Relaxed surfaces of NiInO3 (Pnma)

Miller indices refer to the conventional cell with roughly a = 5.4 Å, b = 7.7 Å, c = 5.1 Å. A slab's termination, or an adsorbate's site, needn't be the most stable one. Unless it was free, the lattice is the bulk crystal's, which may come from another functional.

A (121) slab with OH added as an adsorbate (1 H, 16 In, 16 Ni and 49 O atoms, net moment 1.5 μB), relaxed in RPBE with the first 40 atoms held:
82
Lattice="7.4632 0 0 -0.3015 10.761 0 0 0 24.7078" pbc="T T F"
O 3.578 1.896 6.113
O 6.741 9.438 6.059
O 7.201 3.752 6.234
O 3.79 7.206 6.155
O 1.89 5.223 6.454
In 1.846 3.036 6.795
O 1.743 10.322 6.799
In 5.396 2.91 6.972
Ni 0.122 0.053 7.07
Ni 3.815 0.297 7.134
Ni 0.076 5.438 7.052
In 2.125 8.237 7.09
Ni 3.641 5.644 7.177
In 5.61 8.034 7.164
O 5.751 0.772 7.255
O 5.602 5.756 7.57
O 0.282 7.268 7.584
O 3.563 3.913 7.973
O 3.962 9.351 7.99
O 0.82 1.677 8.092
O 3.03 6.874 8.694
O 0.39 4.68 8.851
O 7.089 10.022 8.872
O 3.633 1.196 8.976
O 5.743 2.859 9.149
In 5.679 0.544 9.526
O 5.603 7.774 9.633
In 1.762 0.41 9.665
Ni 0.151 3.01 9.76
Ni 3.882 3.01 9.76
Ni 0 8.39 9.76
Ni 3.732 8.39 9.76
In 6.002 5.609 9.854
O 1.861 9.006 9.887
In 2.086 5.475 9.993
O 2.022 3.161 10.371
O 4.122 4.869 10.624
O 7.354 1.328 10.741
O 0.411 6.72 10.729
O 4.387 9.973 10.912
O 6.952 4.258 11.339
O 4.274 2.15 11.475
O 3.508 7.506 11.516
O -0.248 9.372 11.646
O 2.154 0.305 11.852
In 1.814 8.771 12.2
O 2.032 5.248 12.316
Ni 4.047 0.464 12.424
Ni 3.909 5.834 12.411
In 5.354 8.631 12.429
Ni 0.285 0.463 12.456
Ni 0.141 5.838 12.493
In 2.435 3.081 12.556
In 5.953 2.935 12.705
O 5.721 6.467 12.707
O 5.901 0.637 13.074
O 0.555 2.285 13.24
O 4.273 4.238 13.35
O 3.503 9.576 13.37
O 0.85 7.545 13.67
O 3.373 1.845 14.123
O 0.364 10.394 14.19
O -0.055 4.938 14.26
O 5.725 8.485 14.637
O 3.604 7.002 14.778
O 5.92 2.698 14.977
Ni 0.405 3.245 15.073
In 5.722 6.22 15.063
Ni 0.202 8.678 15.12
Ni 4.082 3.422 15.154
In 1.731 6.079 15.154
Ni 3.785 8.836 15.184
In 2.339 0.489 15.448
In 6.307 0.555 15.35
O 2.158 3.983 15.393
O 2.018 9.042 15.79
O 4.084 10.546 15.96
O 0.681 1.719 16.076
O 0.042 7.065 16.115
O 4.651 4.764 16.176
O 7.074 9.779 16.595
H 6.564 9.196 17.185

A (121) slab with OH added as an adsorbate (1 H, 16 In, 16 Ni and 49 O atoms, net moment 7.2 μB), relaxed in RPBE with the first 40 atoms held:
82
Lattice="7.4632 0 0 -0.3015 10.761 0 0 0 24.7078" pbc="T T F"
O 3.578 1.896 6.113
O 6.741 9.438 6.059
O 7.201 3.752 6.234
O 3.79 7.206 6.155
O 1.89 5.223 6.454
In 1.846 3.036 6.795
O 1.743 10.322 6.799
In 5.396 2.91 6.972
Ni 0.122 0.053 7.07
Ni 3.815 0.297 7.134
Ni 0.076 5.438 7.052
In 2.125 8.237 7.09
Ni 3.641 5.644 7.177
In 5.61 8.034 7.164
O 5.751 0.772 7.255
O 5.602 5.756 7.57
O 0.282 7.268 7.584
O 3.563 3.913 7.973
O 3.962 9.351 7.99
O 0.82 1.677 8.092
O 3.03 6.874 8.694
O 0.39 4.68 8.851
O 7.089 10.022 8.872
O 3.633 1.196 8.976
O 5.743 2.859 9.149
In 5.679 0.544 9.526
O 5.603 7.774 9.633
In 1.762 0.41 9.665
Ni 0.151 3.01 9.76
Ni 3.882 3.01 9.76
Ni 0 8.39 9.76
Ni 3.732 8.39 9.76
In 6.002 5.609 9.854
O 1.861 9.006 9.887
In 2.086 5.475 9.993
O 2.022 3.161 10.371
O 4.122 4.869 10.624
O 7.354 1.328 10.741
O 0.411 6.72 10.729
O 4.387 9.973 10.912
O 6.967 4.297 11.344
O 4.253 2.166 11.513
O 3.523 7.538 11.521
O -0.252 9.407 11.653
O 2.136 0.297 11.871
O 2.055 5.289 12.246
In 1.812 8.772 12.192
Ni 3.924 5.875 12.392
Ni 0.28 0.476 12.483
Ni 4.022 0.5 12.453
Ni 0.175 5.89 12.499
In 5.35 8.692 12.457
In 2.428 3.159 12.625
In 5.968 2.98 12.678
O 5.708 6.535 12.741
O 5.898 0.691 13.056
O 0.551 2.396 13.35
O 4.316 4.287 13.32
O 3.48 9.615 13.408
O 0.883 7.43 13.573
O 3.427 1.83 14.11
O -0.085 5.009 14.205
O 0.301 10.422 14.237
O 5.707 8.606 14.689
O 5.914 2.766 14.965
O 2.24 3.988 15.012
O 3.541 7.064 15.004
Ni 0.22 8.707 15.047
Ni 0.373 3.298 15.125
Ni 4.119 3.464 15.134
In 5.685 6.318 15.085
In 6.25 0.632 15.255
In 1.653 6.044 15.342
Ni 3.759 8.899 15.257
In 2.343 0.548 15.421
O 1.947 9.157 15.814
O 4.134 10.607 16.014
O 0.613 1.638 16.099
O 0.015 7.203 16.101
O 4.667 4.802 16.183
O 0.313 4.288 16.714
H 6.825 4.384 16.932

A (121) slab with H added as an adsorbate (1 H, 16 In, 16 Ni and 48 O atoms, net moment 7.4 μB), relaxed in RPBE with the first 40 atoms held:
81
Lattice="7.4632 0 0 -0.3015 10.761 0 0 0 24.7078" pbc="T T F"
O 3.578 1.896 6.113
O 6.741 9.438 6.059
O 7.201 3.752 6.234
O 3.79 7.206 6.155
O 1.89 5.223 6.454
In 1.846 3.036 6.795
O 1.743 10.322 6.799
In 5.396 2.91 6.972
Ni 0.122 0.053 7.07
Ni 3.815 0.297 7.134
Ni 0.076 5.438 7.052
In 2.125 8.237 7.09
Ni 3.641 5.644 7.177
In 5.61 8.034 7.164
O 5.751 0.772 7.255
O 5.602 5.756 7.57
O 0.282 7.268 7.584
O 3.563 3.913 7.973
O 3.962 9.351 7.99
O 0.82 1.677 8.092
O 3.03 6.874 8.694
O 0.39 4.68 8.851
O 7.089 10.022 8.872
O 3.633 1.196 8.976
O 5.743 2.859 9.149
In 5.679 0.544 9.526
O 5.603 7.774 9.633
In 1.762 0.41 9.665
Ni 0.151 3.01 9.76
Ni 3.882 3.01 9.76
Ni 0 8.39 9.76
Ni 3.732 8.39 9.76
In 6.002 5.609 9.854
O 1.861 9.006 9.887
In 2.086 5.475 9.993
O 2.022 3.161 10.371
O 4.122 4.869 10.624
O 7.354 1.328 10.741
O 0.411 6.72 10.729
O 4.387 9.973 10.912
O 6.947 4.314 11.371
O 4.245 2.195 11.526
O 3.532 7.546 11.55
O -0.245 9.424 11.672
O 2.167 0.333 11.879
In 1.825 8.816 12.186
O 2.053 5.29 12.305
Ni 4.039 0.508 12.427
Ni 3.909 5.902 12.422
Ni 0.276 0.529 12.49
Ni 0.167 5.907 12.519
In 5.364 8.718 12.475
In 2.418 3.138 12.56
In 5.936 3.036 12.722
O 5.689 6.565 12.816
O 5.862 0.748 13.062
O 0.552 2.393 13.311
O 4.248 4.337 13.382
O 3.502 9.646 13.416
O 0.879 7.514 13.584
O 3.348 2.014 14.235
O -0.035 5.048 14.347
O 0.29 10.518 14.304
O 5.744 8.697 14.739
O 5.892 2.858 14.977
In 5.775 6.432 15.093
Ni 0.244 8.807 15.117
Ni 0.379 3.358 15.153
Ni 4.021 3.544 15.213
In 1.725 6.212 15.17
O 3.639 7.131 15.153
In 6.24 0.741 15.261
Ni 3.8 9 15.311
In 2.31 0.644 15.485
O 2.178 4.113 15.568
O 1.974 9.251 15.861
O 4.129 10.719 16.034
O 0.079 7.243 16.145
O 0.589 1.772 16.17
O 4.844 4.864 16.36
H 4.143 5.318 16.86

A (121) slab with CO added as an adsorbate (1 C, 16 In, 16 Ni and 49 O atoms, net moment 8.1 μB), relaxed in RPBE with the first 40 atoms held:
82
Lattice="7.4632 0 0 -0.3015 10.761 0 0 0 24.7078" pbc="T T F"
O 3.578 1.896 6.113
O 6.741 9.438 6.059
O 7.201 3.752 6.234
O 3.79 7.206 6.155
O 1.89 5.223 6.454
In 1.846 3.036 6.795
O 1.743 10.322 6.799
In 5.396 2.91 6.972
Ni 0.122 0.053 7.07
Ni 3.815 0.297 7.134
Ni 0.076 5.438 7.052
In 2.125 8.237 7.09
Ni 3.641 5.644 7.177
In 5.61 8.034 7.164
O 5.751 0.772 7.255
O 5.602 5.756 7.57
O 0.282 7.268 7.584
O 3.563 3.913 7.973
O 3.962 9.351 7.99
O 0.82 1.677 8.092
O 3.03 6.874 8.694
O 0.39 4.68 8.851
O 7.089 10.022 8.872
O 3.633 1.196 8.976
O 5.743 2.859 9.149
In 5.679 0.544 9.526
O 5.603 7.774 9.633
In 1.762 0.41 9.665
Ni 0.151 3.01 9.76
Ni 3.882 3.01 9.76
Ni 0 8.39 9.76
Ni 3.732 8.39 9.76
In 6.002 5.609 9.854
O 1.861 9.006 9.887
In 2.086 5.475 9.993
O 2.022 3.161 10.371
O 4.122 4.869 10.624
O 7.354 1.328 10.741
O 0.411 6.72 10.729
O 4.387 9.973 10.912
O 6.96 4.324 11.361
O 4.264 2.175 11.523
O 3.531 7.547 11.528
O -0.24 9.424 11.716
O 2.172 0.324 11.903
In 1.87 8.855 12.212
O 2.059 5.289 12.262
Ni 3.917 5.906 12.403
In 5.341 8.666 12.365
Ni 0.283 0.524 12.533
Ni 4.066 0.511 12.493
In 2.414 3.132 12.536
Ni 0.212 5.93 12.52
In 5.935 3.03 12.679
O 5.709 6.561 12.829
O 5.884 0.764 13.155
O 0.542 2.396 13.291
O 4.242 4.349 13.339
O 3.612 9.64 13.474
O 1.058 7.502 13.606
O 3.326 2.029 14.172
O 0.047 5.103 14.272
O 0.336 10.542 14.303
O 6.065 8.537 14.633
O 5.882 3.004 14.929
Ni 0.378 3.44 15.09
Ni 0.426 8.768 15.116
Ni 4.003 3.597 15.162
In 5.798 6.214 15.167
O 3.726 7.302 15.21
In 1.907 6.225 15.281
In 6.146 0.95 15.409
In 2.205 0.787 15.521
O 2.14 4.104 15.511
Ni 3.682 9.184 15.553
C 5.493 9.111 15.681
O 1.891 9.372 15.993
O 4.223 0.253 16.122
O 0.178 7.154 16.134
O 0.511 1.914 16.18
O 4.568 4.911 16.236
O 6.211 9.615 16.579

A (121) slab with CO added as an adsorbate (1 C, 16 In, 16 Ni and 49 O atoms, net moment 4.6 μB), relaxed in RPBE with the first 40 atoms held:
82
Lattice="7.4632 0 0 -0.3015 10.761 0 0 0 24.7078" pbc="T T F"
O 3.578 1.896 6.113
O 6.741 9.438 6.059
O 7.201 3.752 6.234
O 3.79 7.206 6.155
O 1.89 5.223 6.454
In 1.846 3.036 6.795
O 1.743 10.322 6.799
In 5.396 2.91 6.972
Ni 0.122 0.053 7.07
Ni 3.815 0.297 7.134
Ni 0.076 5.438 7.052
In 2.125 8.237 7.09
Ni 3.641 5.644 7.177
In 5.61 8.034 7.164
O 5.751 0.772 7.255
O 5.602 5.756 7.57
O 0.282 7.268 7.584
O 3.563 3.913 7.973
O 3.962 9.351 7.99
O 0.82 1.677 8.092
O 3.03 6.874 8.694
O 0.39 4.68 8.851
O 7.089 10.022 8.872
O 3.633 1.196 8.976
O 5.743 2.859 9.149
In 5.679 0.544 9.526
O 5.603 7.774 9.633
In 1.762 0.41 9.665
Ni 0.151 3.01 9.76
Ni 3.882 3.01 9.76
Ni 0 8.39 9.76
Ni 3.732 8.39 9.76
In 6.002 5.609 9.854
O 1.861 9.006 9.887
In 2.086 5.475 9.993
O 2.022 3.161 10.371
O 4.122 4.869 10.624
O 7.354 1.328 10.741
O 0.411 6.72 10.729
O 4.387 9.973 10.912
O 6.946 4.306 11.379
O 4.263 2.157 11.487
O 3.517 7.508 11.494
O -0.253 9.366 11.633
O 2.142 0.298 11.863
In 1.814 8.757 12.168
O 2.018 5.235 12.296
Ni 4.024 0.461 12.427
Ni 3.912 5.833 12.411
Ni 0.277 0.438 12.476
Ni 0.14 5.848 12.482
In 5.353 8.648 12.451
In 2.407 3.082 12.612
In 5.958 2.948 12.712
O 5.731 6.492 12.708
O 5.888 0.62 13.041
O 0.536 2.355 13.393
O 4.268 4.228 13.366
O 3.48 9.562 13.385
O 0.866 7.37 13.506
O 3.362 1.766 14.113
O -0.11 4.93 14.182
O 0.314 10.313 14.228
O 3.614 6.972 14.744
O 5.735 8.539 14.699
O 5.834 2.63 14.967
Ni 0.246 8.588 15.041
In 1.749 6.013 15.095
In 5.718 6.212 15.067
In 6.237 0.487 15.239
Ni 0.306 3.181 15.196
Ni 4.097 3.398 15.172
Ni 3.787 8.796 15.21
O 2.217 3.946 15.29
In 2.328 0.42 15.412
O 1.976 9 15.779
O 4.109 10.485 16.009
O 0.089 7.029 16.065
O 0.568 1.41 16.179
O 4.72 4.725 16.21
C 0.003 3.751 16.932
O -0.053 3.921 18.059

A (121) slab with CO added as an adsorbate (1 C, 16 In, 16 Ni and 49 O atoms, net moment 6.4 μB), relaxed in RPBE with the first 40 atoms held:
82
Lattice="7.4632 0 0 -0.3015 10.761 0 0 0 24.7078" pbc="T T F"
O 3.578 1.896 6.113
O 6.741 9.438 6.059
O 7.201 3.752 6.234
O 3.79 7.206 6.155
O 1.89 5.223 6.454
In 1.846 3.036 6.795
O 1.743 10.322 6.799
In 5.396 2.91 6.972
Ni 0.122 0.053 7.07
Ni 3.815 0.297 7.134
Ni 0.076 5.438 7.052
In 2.125 8.237 7.09
Ni 3.641 5.644 7.177
In 5.61 8.034 7.164
O 5.751 0.772 7.255
O 5.602 5.756 7.57
O 0.282 7.268 7.584
O 3.563 3.913 7.973
O 3.962 9.351 7.99
O 0.82 1.677 8.092
O 3.03 6.874 8.694
O 0.39 4.68 8.851
O 7.089 10.022 8.872
O 3.633 1.196 8.976
O 5.743 2.859 9.149
In 5.679 0.544 9.526
O 5.603 7.774 9.633
In 1.762 0.41 9.665
Ni 0.151 3.01 9.76
Ni 3.882 3.01 9.76
Ni 0 8.39 9.76
Ni 3.732 8.39 9.76
In 6.002 5.609 9.854
O 1.861 9.006 9.887
In 2.086 5.475 9.993
O 2.022 3.161 10.371
O 4.122 4.869 10.624
O 7.354 1.328 10.741
O 0.411 6.72 10.729
O 4.387 9.973 10.912
O 4.246 2.192 11.538
O 6.927 4.364 11.466
O 3.519 7.512 11.547
O -0.259 9.439 11.728
O 2.132 0.311 11.858
In 1.783 8.74 12.197
O 2.036 5.216 12.3
Ni 3.902 5.833 12.446
In 5.317 8.682 12.421
Ni 0.273 0.521 12.466
Ni 4.003 0.497 12.455
Ni 0.206 5.857 12.549
In 2.409 3.089 12.561
In 5.928 3.021 12.773
O 5.714 6.532 12.831
O 5.862 0.733 13.065
O 0.545 2.286 13.264
O 3.433 9.609 13.396
O 4.246 4.324 13.509
O 0.836 7.345 13.54
O 3.363 1.779 14.107
O 0.31 10.521 14.244
O 5.638 8.834 14.661
O 0.02 5.017 14.78
O 5.908 2.728 15.047
In 5.716 6.408 15.036
O 3.634 7.043 15.056
Ni 0.015 8.925 15.171
In 6.2 0.571 15.264
Ni 4.075 3.09 15.313
Ni 3.749 8.947 15.272
In 2.252 0.532 15.511
Ni 0.249 3.265 15.479
In 1.547 6.64 15.495
O 1.867 9.054 15.845
O 2.274 3.611 15.917
O 4.013 10.647 16.046
O 7.177 7.436 16.25
O 0.489 1.568 16.269
O 4.153 4.38 16.739
C 2.858 4.521 16.724
O 2.206 5.439 17.287

A (121) slab (12 In, 12 Ni and 36 O atoms, net moment 9.9 μB), relaxed in RPBE:
60
Lattice="7.4632 0 0 -0.3015 10.761 0 0 0 22.0196" pbc="T T F"
O 3.786 7.155 7.306
O 3.58 1.738 7.396
O 7.205 3.55 7.427
O 6.693 9.474 7.362
O 1.904 5.056 7.55
In 1.853 2.906 8.021
Ni 0.081 5.302 8.087
O 1.722 10.256 8.05
In 5.394 2.812 8.23
In 2.11 8.137 8.245
Ni 3.623 5.548 8.292
O 0.256 7.124 8.275
In 5.585 7.942 8.319
Ni 0.144 0.015 8.404
Ni 3.767 0.212 8.478
O 5.731 0.696 8.625
O 5.587 5.642 8.658
O 3.591 3.844 9.103
O 3.851 9.272 9.248
O 0.855 1.588 9.374
O 2.987 6.824 9.869
O 0.374 4.616 9.993
O 3.625 1.174 10.337
O 7.168 10.033 10.269
O 5.752 2.83 10.451
O 5.673 7.773 10.597
In 5.738 0.538 10.84
In 6.001 5.588 10.88
Ni 0.151 3.01 11.01
Ni 3.882 3.01 11.01
Ni 0 8.39 11.01
Ni 3.732 8.39 11.01
In 1.764 0.431 11.139
In 2.027 5.482 11.18
O 1.79 9.007 11.422
O 2.013 3.189 11.568
O 4.14 4.846 11.683
O 0.295 6.747 11.751
O 7.391 1.403 12.027
O 4.476 9.956 12.151
O 6.91 4.431 12.646
O 3.612 7.508 12.771
O 4.174 2.176 12.916
O 2.178 0.377 13.362
O 2.033 5.323 13.394
Ni 3.997 5.808 13.542
Ni 0.157 6.004 13.616
Ni 4.142 0.471 13.728
In 1.878 8.838 13.701
O -0.256 9.656 13.745
In 2.371 3.207 13.789
In 5.353 8.643 13.775
Ni 0.22 0.717 13.933
In 5.912 3.114 13.999
O 5.742 6.524 13.969
O 5.861 0.963 14.469
O 0.559 2.47 14.593
O 4.184 4.281 14.624
O 0.77 7.306 14.658
O 3.677 9.626 14.713

A (121) slab with H added as an adsorbate (1 H, 12 In, 12 Ni and 36 O atoms, net moment 9.7 μB), relaxed in RPBE with the first 35 atoms held:
61
Lattice="7.4632 0 0 -0.3015 10.761 0 0 0 22.0196" pbc="T T F"
O 3.58 1.738 6.146
O 3.786 7.155 6.056
O 6.693 9.474 6.112
O 7.205 3.55 6.177
O 1.904 5.056 6.3
In 1.853 2.906 6.771
Ni 0.081 5.302 6.837
O 1.722 10.256 6.8
In 5.394 2.812 6.98
Ni 3.623 5.548 7.042
O 0.256 7.124 7.025
In 2.11 8.137 6.995
In 5.585 7.942 7.069
Ni 0.144 0.015 7.154
Ni 3.767 0.212 7.228
O 5.731 0.696 7.375
O 5.587 5.642 7.408
O 3.591 3.844 7.853
O 3.851 9.272 7.998
O 0.855 1.588 8.124
O 2.987 6.824 8.619
O 0.374 4.616 8.743
O 7.168 10.033 9.019
O 3.625 1.174 9.087
O 5.752 2.83 9.201
O 5.673 7.773 9.347
In 5.738 0.538 9.59
In 6.001 5.588 9.63
Ni 0.151 3.01 9.76
Ni 3.882 3.01 9.76
Ni 0 8.39 9.76
Ni 3.732 8.39 9.76
In 1.764 0.431 9.889
In 2.027 5.482 9.93
O 1.79 9.007 10.172
O 2.013 3.177 10.315
O 4.142 4.852 10.446
O 0.299 6.753 10.525
O 7.387 1.393 10.789
O 4.474 9.959 10.904
O 6.907 4.417 11.389
O 3.607 7.493 11.538
O 4.181 2.159 11.675
O 2.17 0.375 12.121
O 2.022 5.296 12.149
Ni 4.01 5.785 12.31
Ni 0.147 5.937 12.382
In 1.916 8.86 12.416
Ni 4.151 0.466 12.5
In 2.376 3.186 12.53
In 5.344 8.645 12.467
Ni 0.233 0.684 12.709
In 5.92 3.082 12.747
O -0.22 9.585 12.672
O 5.791 6.525 12.752
O 5.87 0.94 13.243
O 0.564 2.454 13.347
O 4.2 4.259 13.386
O 3.686 9.606 13.473
O 0.964 7.227 13.565
H 0.262 7.677 14.069

A (121) slab with OH added as an adsorbate (1 H, 12 In, 12 Ni and 37 O atoms, net moment 8.7 μB), relaxed in RPBE with the first 35 atoms held:
62
Lattice="7.4632 0 0 -0.3015 10.761 0 0 0 22.0196" pbc="T T F"
O 3.58 1.738 6.146
O 3.786 7.155 6.056
O 6.693 9.474 6.112
O 7.205 3.55 6.177
O 1.904 5.056 6.3
In 1.853 2.906 6.771
Ni 0.081 5.302 6.837
O 1.722 10.256 6.8
In 5.394 2.812 6.98
Ni 3.623 5.548 7.042
O 0.256 7.124 7.025
In 2.11 8.137 6.995
In 5.585 7.942 7.069
Ni 0.144 0.015 7.154
Ni 3.767 0.212 7.228
O 5.731 0.696 7.375
O 5.587 5.642 7.408
O 3.591 3.844 7.853
O 3.851 9.272 7.998
O 0.855 1.588 8.124
O 2.987 6.824 8.619
O 0.374 4.616 8.743
O 7.168 10.033 9.019
O 3.625 1.174 9.087
O 5.752 2.83 9.201
O 5.673 7.773 9.347
In 5.738 0.538 9.59
In 6.001 5.588 9.63
Ni 0.151 3.01 9.76
Ni 3.882 3.01 9.76
Ni 0 8.39 9.76
Ni 3.732 8.39 9.76
In 1.764 0.431 9.889
In 2.027 5.482 9.93
O 1.79 9.007 10.172
O 2.024 3.181 10.342
O 4.138 4.857 10.418
O 0.309 6.75 10.497
O 7.398 1.404 10.762
O 4.486 10.123 11.069
O 6.912 4.435 11.369
O 3.622 7.535 11.516
O 4.242 2.195 11.579
O 2.164 0.328 12.059
O 2.051 5.287 12.155
Ni 4.025 5.827 12.269
Ni 0.18 5.987 12.355
In 1.876 8.814 12.44
Ni 4.109 0.516 12.53
O -0.247 9.64 12.524
Ni 0.213 0.709 12.644
In 5.342 8.67 12.561
In 2.446 3.157 12.66
O 5.76 6.552 12.684
In 5.927 3.115 12.761
O 5.908 0.937 13.219
O 0.518 2.475 13.302
O 4.255 4.344 13.34
O 0.798 7.272 13.411
O 3.637 9.619 13.507
O 3.494 1.624 13.981
H 2.968 1.042 14.557

A (121) slab with N added as an adsorbate (12 In, 1 N, 12 Ni and 36 O atoms, net moment 8.8 μB), relaxed in RPBE with the first 35 atoms held:
61
Lattice="7.4632 0 0 -0.3015 10.761 0 0 0 22.0196" pbc="T T F"
O 3.58 1.738 6.146
O 3.786 7.155 6.056
O 6.693 9.474 6.112
O 7.205 3.55 6.177
O 1.904 5.056 6.3
In 1.853 2.906 6.771
Ni 0.081 5.302 6.837
O 1.722 10.256 6.8
In 5.394 2.812 6.98
Ni 3.623 5.548 7.042
O 0.256 7.124 7.025
In 2.11 8.137 6.995
In 5.585 7.942 7.069
Ni 0.144 0.015 7.154
Ni 3.767 0.212 7.228
O 5.731 0.696 7.375
O 5.587 5.642 7.408
O 3.591 3.844 7.853
O 3.851 9.272 7.998
O 0.855 1.588 8.124
O 2.987 6.824 8.619
O 0.374 4.616 8.743
O 7.168 10.033 9.019
O 3.625 1.174 9.087
O 5.752 2.83 9.201
O 5.673 7.773 9.347
In 5.738 0.538 9.59
In 6.001 5.588 9.63
Ni 0.151 3.01 9.76
Ni 3.882 3.01 9.76
Ni 0 8.39 9.76
Ni 3.732 8.39 9.76
In 1.764 0.431 9.889
In 2.027 5.482 9.93
O 1.79 9.007 10.172
O 2.018 3.205 10.335
O 4.146 4.876 10.447
O 0.306 6.753 10.495
O 7.401 1.41 10.766
O 4.493 10.066 10.998
O 6.914 4.458 11.394
O 3.613 7.541 11.525
O 4.204 2.225 11.586
O 2.154 0.345 12.077
O 2.041 5.336 12.156
Ni 4.015 5.854 12.285
Ni 0.157 6.02 12.363
In 1.877 8.832 12.445
In 5.346 8.695 12.518
O -0.245 9.665 12.518
Ni 4.085 0.525 12.568
In 2.416 3.238 12.618
Ni 0.228 0.733 12.663
O 5.753 6.576 12.702
In 5.918 3.141 12.758
O 5.907 0.99 13.247
O 0.542 2.496 13.3
O 4.234 4.355 13.364
O 0.781 7.301 13.416
O 3.647 9.613 13.503
N 3.498 1.476 13.94

A (121) slab with N added as an adsorbate (12 In, 1 N, 12 Ni and 36 O atoms, net moment 9.3 μB), relaxed in RPBE with the first 35 atoms held:
61
Lattice="7.4632 0 0 -0.3015 10.761 0 0 0 22.0196" pbc="T T F"
O 3.58 1.738 6.146
O 3.786 7.155 6.056
O 6.693 9.474 6.112
O 7.205 3.55 6.177
O 1.904 5.056 6.3
In 1.853 2.906 6.771
Ni 0.081 5.302 6.837
O 1.722 10.256 6.8
In 5.394 2.812 6.98
Ni 3.623 5.548 7.042
O 0.256 7.124 7.025
In 2.11 8.137 6.995
In 5.585 7.942 7.069
Ni 0.144 0.015 7.154
Ni 3.767 0.212 7.228
O 5.731 0.696 7.375
O 5.587 5.642 7.408
O 3.591 3.844 7.853
O 3.851 9.272 7.998
O 0.855 1.588 8.124
O 2.987 6.824 8.619
O 0.374 4.616 8.743
O 7.168 10.033 9.019
O 3.625 1.174 9.087
O 5.752 2.83 9.201
O 5.673 7.773 9.347
In 5.738 0.538 9.59
In 6.001 5.588 9.63
Ni 0.151 3.01 9.76
Ni 3.882 3.01 9.76
Ni 0 8.39 9.76
Ni 3.732 8.39 9.76
In 1.764 0.431 9.889
In 2.027 5.482 9.93
O 1.79 9.007 10.172
O 2.026 3.179 10.318
O 4.132 4.853 10.437
O 0.303 6.759 10.599
O 7.4 1.375 10.792
O 4.512 9.944 10.933
O 6.927 4.318 11.304
O 3.55 7.502 11.562
O 4.223 2.137 11.662
O 2.209 0.416 12.123
O 2.046 5.313 12.173
Ni 3.986 5.8 12.312
Ni 0.16 5.92 12.44
In 1.989 8.944 12.352
Ni 4.202 0.459 12.511
In 2.413 3.172 12.516
In 5.396 8.636 12.49
Ni 0.298 0.651 12.734
In 5.957 3.055 12.709
O 5.707 6.534 12.666
O -0.096 9.482 12.788
O 5.924 0.907 13.247
O 0.601 2.434 13.347
O 4.228 4.247 13.358
O 3.723 9.591 13.506
N 0.456 6.079 14.146
O 1.281 5.87 14.945

A (121) slab (16 In, 16 Ni and 48 O atoms, net moment 16 μB), relaxed in r2SCAN with the first 32 atoms held:
80
Lattice="7.3406 0 0 -0.3089 10.4673 0 0 0 24.437" pbc="T T F"
O 5.652 2.68 10.306
In 5.57 0.365 10.683
In 1.742 0.25 10.801
O 5.513 7.387 10.842
Ni 0.154 2.759 10.91
Ni 3.825 2.759 10.91
Ni 0 7.993 10.91
Ni 3.67 7.993 10.91
In 5.907 5.269 11.02
O 1.827 8.599 10.979
In 2.079 5.153 11.137
O 1.997 2.839 11.515
O 4.057 4.529 11.773
O 7.197 1.126 11.888
O 0.453 6.371 11.876
O 4.284 9.506 12.034
O 6.881 3.91 12.403
O 4.278 1.823 12.549
O 3.372 7.045 12.561
O -0.232 8.888 12.664
O 2.136 0.11 12.922
In 1.745 8.263 13.3
In 5.258 8.148 13.417
Ni 0.309 0.19 13.527
Ni 3.979 0.19 13.527
O 1.997 4.818 13.458
Ni 0.154 5.424 13.527
Ni 3.825 5.424 13.527
In 2.392 2.699 13.636
O 5.652 6.029 13.595
In 5.904 2.584 13.754
O 5.822 0.269 14.131
O 6.67 9.067 7.294
O 3.516 1.787 7.361
O 3.745 6.958 7.419
O 7.107 3.552 7.472
O 1.855 5.043 7.687
In 1.803 2.878 8.042
O 1.716 9.959 8.135
In 5.299 2.779 8.189
Ni 3.793 0.199 8.326
Ni 0.073 5.203 8.29
Ni -0.184 10.439 8.293
O 5.674 0.672 8.424
Ni 3.587 5.406 8.38
In 5.537 7.735 8.41
In 2.077 7.913 8.373
O 5.518 5.432 8.764
O 0.262 6.982 8.933
O 3.456 3.725 9.207
O 3.959 9.022 9.22
O 0.785 1.547 9.327
O 3.004 6.532 9.865
O 0.423 4.39 10.014
O 6.93 9.599 10.026
O 3.584 1.031 10.122
O 0.55 1.918 14.315
O 4.235 3.817 14.411
O 3.401 9.027 14.423
O 0.821 6.885 14.572
O 3.348 1.402 15.11
O 7.207 4.395 15.217
O 0.369 9.691 15.23
O 3.563 6.434 15.504
O 5.648 7.984 15.673
O 5.801 2.277 16.013
In 5.628 5.681 16.027
Ni 0.34 2.751 16.111
Ni 4.009 2.978 16.144
In 1.747 5.503 16.064
Ni 0.238 8.01 16.057
Ni 3.752 8.214 16.147
In 6.175 0.17 16.248
O 2.108 3.457 16.302
In 2.331 0.071 16.395
O 1.97 8.373 16.75
O 0.08 6.459 17.018
O 4.059 9.864 16.965
O 0.618 1.162 17.076
O 4.495 4.349 17.143
